Crystal record: SrCaAl4Po8 (P422)

This crystal was modelled from SrAl2Po4 (I422; itself a constructed crystal) by replacing 50% of the Sr by Ca in an ordered pattern.

Method
Structure relaxed by HSE06 in the program VASP. Relaxed separately: r2SCAN (VASP) and the machine-learned potential PET-MAD-S 1.6.

Computing times, on virtual CPUs of a shared Intel Xeon server
Method | k-points | One run
HSE06 (VASP) | 3×2×2 | 15 min on 16 CPUs
r2SCAN (VASP) | 4×3×3 | 6.2 min on 2 CPUs
r2SCAN+rVV10 (VASP) | 4×3×3 | 2.6 min on 4 CPUs
TASK (VASP) | 4×3×3 | 6.5 min on 2 CPUs
RS-DDH (VASP) | 2×2×2 | 2.2 min on 16 CPUs
PET-MAD-S 1.6 | n/a | under 1 s on 1 CPU
One run is the wall time to compute the 14-atom cell from scratch, at fixed geometry with those k-points, plus any analysis of its bands, orbitals and charges, which differs between methods. One run of RS-DDH (VASP) leaves out the run for its permittivity. Semilocal runs correct the energies, forces and stresses of HSE06 (VASP) for a coarse k-mesh, and a single run's time leaves them out.

Spin-orbit coupling splits the 6p bands of Po by 2 eV or more, so the gaps, masses and densities of states of a method without it are rough. The HSE06 k-mesh is coarse, which can put its gap about 0.05 eV off.

Structure
The crystal is tetragonal (P422). Its primitive cell in POSCAR format:
SrCaAl4Po8
1.0
0 0 -6.866
0 8.4639 0
8.4639 0 0
Al Ca Sr Po
4 1 1 8
Direct
0 0.5 0
0.5 0 0.5
0 0 0.5
0.5 0.5 0
0 0 0
0.5 0.5 0.5
0.7513 0.6807 0.1738
0.2487 0.1738 0.6807
0.7513 0.1738 0.3193
0.2487 0.6807 0.8262
0.7513 0.3193 0.8262
0.2487 0.8262 0.3193
0.7513 0.8262 0.6807
0.2487 0.3193 0.1738

Stability
At 0 K, PBEsol in the program VASP finds no imaginary vibration at the zone centre.

Properties
Band gap (eV): HSE06 gives 1.36, r2SCAN gives 1.21
Formation energy (eV/atom): HSE06 gives −0.716, r2SCAN gives −0.695, PET-MAD-S 1.6 gives −0.686
Volume per atom (Å³): HSE06 gives 35.13, r2SCAN gives 35.55, PET-MAD-S 1.6 gives 35.40
Bulk modulus (GPa): PET-MAD-S 1.6 gives 25

In HSE06 the gap is direct in this ordered cell; the valence edge is mainly Po p; the conduction edge is mainly Al s and Po p. TASK in the program VASP disagrees on the band gap, giving 2.16 eV. PBEsol in the program VASP disagrees on the band gap, giving 0.60 eV.